Relaxed surfaces of PdHfF8 (C2/c)

Miller indices refer to the conventional cell with roughly a = 9.8 Å, b = 5.3 Å, c = 9.7 Å, beta = 92.1°. A slab's termination, or an adsorbate's site, needn't be the most stable one. Unless it was free, the lattice is the bulk crystal's, which may come from another functional.

A (100) slab (48 F, 6 Hf and 6 Pd atoms), relaxed in r2SCAN+rVV10:
60
Lattice="5.2558 0 0 0 9.727 0 0 0 27.8948" pbc="T T F"
F 2.252 1.598 7.484
F 3.004 6.462 7.484
F 3.912 4 7.948
F 1.344 8.863 7.948
F 4.771 1.527 8.009
F 0.485 6.39 8.009
F 1.378 3.79 8.235
F 3.878 8.654 8.235
Hf 2.971 2.411 9.045
Pd 0.001 4.85 9.047
Hf 2.285 7.275 9.045
Pd 5.255 9.713 9.047
F 1.379 1.046 9.86
F 3.877 5.91 9.86
F 3.894 0.82 10.132
F 4.778 3.32 10.091
F 1.362 5.683 10.132
F 0.477 8.183 10.091
F 2.264 3.252 10.602
F 2.992 8.116 10.602
F 4.891 1.775 12.391
F 0.365 6.639 12.391
F 2.149 1.714 12.903
F 1.252 4.216 12.874
F 3.107 6.577 12.903
F 4.004 9.08 12.874
F 3.991 3.967 13.128
F 1.264 8.831 13.128
Pd 2.628 0.179 13.947
Hf 0.345 2.611 13.947
Pd 2.628 5.043 13.947
Hf 4.911 7.475 13.947
F 3.991 1.255 14.767
F 1.264 6.119 14.767
F 1.252 1.006 15.02
F 2.149 3.509 14.992
F 4.004 5.87 15.02
F 3.107 8.372 14.992
F 4.891 3.447 15.504
F 0.365 8.311 15.504
F 2.264 1.97 17.293
F 2.992 6.834 17.293
F 4.778 1.902 17.803
F 3.894 4.403 17.763
F 0.477 6.766 17.803
F 1.362 9.266 17.763
F 1.379 4.176 18.034
F 3.877 9.039 18.034
Pd 0.001 0.373 18.848
Pd 5.255 5.236 18.848
Hf 2.971 2.811 18.85
Hf 2.285 7.675 18.85
F 1.378 1.432 19.66
F 3.878 6.296 19.66
F 3.912 1.223 19.947
F 4.771 3.696 19.885
F 1.344 6.086 19.947
F 0.485 8.559 19.885
F 2.252 3.624 20.411
F 3.004 8.488 20.411

A (310) slab (64 F, 8 Hf and 8 Pd atoms), relaxed in r2SCAN+rVV10:
80
Lattice="9.2789 0 0 -0.1881 9.7251 0 0 0 29.1139" pbc="T T F"
F 1.986 7.748 7.584
F 0.605 1.084 8.923
F 0.607 5.612 8.859
F 8.972 8.221 9.159
Hf 1.669 7.326 9.377
F 8.295 3.318 9.83
F 3.404 6.83 9.868
F 7.476 0.834 10.138
F 6.351 8.067 10.224
Pd 9.22 0.054 10.317
Pd -0.045 4.819 10.528
F 7.602 5.916 10.479
F 1.577 9.066 10.493
F 5.836 3.187 10.627
F 1.536 3.845 10.563
F 0.916 6.372 11.172
F 0.077 1.54 11.496
F 5.272 5.619 11.515
Hf 7.261 2.399 11.61
F 5.519 1.001 11.745
F 8.338 8.634 11.76
Hf 6.633 7.251 11.926
F 4.507 8.117 12.009
F 8.579 4.005 12.134
F 3.772 3.22 12.541
F 3.066 0.744 12.937
F 8.046 6.457 12.942
F 1.904 8.018 13.019
F 6.301 3.725 13.134
Pd 4.7 4.785 13.153
F 3.095 5.841 13.164
Pd 4.619 9.642 13.159
F 7.511 1.551 13.297
F 6.356 8.839 13.358
F 1.387 3.096 13.462
F 5.637 6.332 13.776
F 4.919 1.447 14.311
F 0.856 5.514 14.311
Hf 2.838 2.302 14.398
F 1.084 0.896 14.54
F 3.889 8.57 14.574
Hf 2.135 7.164 14.716
F 4.117 3.952 14.803
F 0.055 8.019 14.802
F 8.615 3.134 15.338
F 3.586 6.37 15.652
F 7.896 0.627 15.756
F 6.741 7.915 15.817
F 1.878 3.625 15.95
Pd 0.273 4.681 15.96
F 7.951 5.741 15.98
Pd 0.166 9.549 15.955
F 3.069 1.449 16.095
F 6.206 3.009 16.172
F 1.907 8.722 16.177
F 1.201 6.246 16.573
F 5.673 5.461 16.98
F 0.466 1.349 17.105
Hf 7.619 2.216 17.188
F 5.914 0.832 17.354
F 8.733 8.465 17.369
Hf 6.991 7.067 17.504
F 8.98 3.847 17.599
F 4.896 7.926 17.618
F 4.057 3.094 17.942
F 8.416 6.279 18.487
F 3.396 0.4 18.62
F 6.65 3.55 18.635
Pd 5.018 4.647 18.585
F 3.437 5.621 18.55
Pd 5.031 9.412 18.797
F 7.901 1.399 18.89
F 6.776 8.633 18.976
F 1.569 2.636 19.246
F 5.957 6.148 19.284
Hf 3.304 2.14 19.737
F 5.28 1.246 19.955
F 4.368 8.382 20.191
F 4.366 3.854 20.255
F 2.987 1.718 21.53

A (100) slab (80 F, 10 Hf and 10 Pd atoms), relaxed in r2SCAN+rVV10 with the first 36 atoms held:
100
Lattice="5.2558 0 0 0 9.727 0 0 0 37.6749" pbc="T T F"
F 3.988 1.258 14.768
F 1.267 6.122 14.768
F 1.248 1.004 15.017
F 2.148 3.509 14.992
F 4.008 5.867 15.017
F 3.108 8.373 14.992
F 4.89 3.448 15.505
F 0.366 8.311 15.505
F 2.262 1.954 17.28
F 2.994 6.817 17.28
F 4.776 1.893 17.793
F 3.876 4.398 17.767
F 0.48 6.756 17.793
F 1.38 9.261 17.767
F 1.36 4.144 18.017
F 3.895 9.007 18.017
Pd 0 0.359 18.837
Hf 2.971 2.791 18.837
Pd 0 5.222 18.837
Hf 2.285 7.654 18.837
F 1.36 1.438 19.658
F 3.895 6.301 19.658
F 3.876 1.183 19.907
F 4.776 3.689 19.882
F 1.38 6.047 19.907
F 0.48 8.552 19.882
F 2.262 3.627 20.395
F 2.994 8.491 20.395
F 4.89 2.133 22.17
F 0.366 6.997 22.17
F 2.148 2.072 22.683
F 1.248 4.577 22.658
F 3.108 6.936 22.683
F 4.008 9.441 22.658
F 3.988 4.323 22.907
F 1.267 9.187 22.907
F 2.252 1.598 7.484
F 3.004 6.462 7.484
F 3.912 4 7.948
F 1.344 8.863 7.948
F 4.771 1.527 8.009
F 0.485 6.39 8.009
F 1.378 3.79 8.235
F 3.878 8.654 8.235
Hf 2.971 2.411 9.045
Pd 0.001 4.85 9.047
Hf 2.285 7.275 9.045
Pd 5.255 9.713 9.047
F 1.379 1.046 9.86
F 3.877 5.91 9.86
F 3.894 0.82 10.132
F 4.778 3.32 10.091
F 1.362 5.683 10.132
F 0.477 8.183 10.091
F 2.264 3.252 10.602
F 2.992 8.116 10.602
F 4.891 1.775 12.391
F 0.365 6.639 12.391
F 2.149 1.714 12.903
F 1.252 4.216 12.874
F 3.107 6.577 12.903
F 4.004 9.08 12.874
F 3.991 3.967 13.128
F 1.264 8.831 13.128
Pd 2.628 0.179 13.947
Hf 0.345 2.611 13.947
Pd 2.628 5.043 13.947
Hf 4.911 7.475 13.947
Pd 2.628 0.538 23.728
Hf 0.345 2.97 23.728
Pd 2.628 5.402 23.728
Hf 4.911 7.834 23.728
F 3.991 1.614 24.547
F 1.264 6.477 24.547
F 1.252 1.365 24.801
F 2.149 3.868 24.772
F 4.004 6.229 24.801
F 3.107 8.731 24.772
F 4.891 3.806 25.284
F 0.365 8.67 25.284
F 2.264 2.329 27.073
F 2.992 7.193 27.073
F 3.894 4.762 27.543
F 1.362 9.625 27.543
F 4.778 2.261 27.584
F 0.477 7.125 27.584
F 1.379 4.535 27.815
F 3.877 9.398 27.815
Pd 0.001 0.732 28.628
Hf 2.971 3.17 28.63
Pd 5.255 5.595 28.628
Hf 2.285 8.034 28.63
F 1.378 1.791 29.44
F 3.878 6.655 29.44
F 3.912 1.582 29.727
F 4.771 4.055 29.666
F 1.344 6.445 29.727
F 0.485 8.918 29.666
F 2.252 3.983 30.191
F 3.004 8.847 30.191
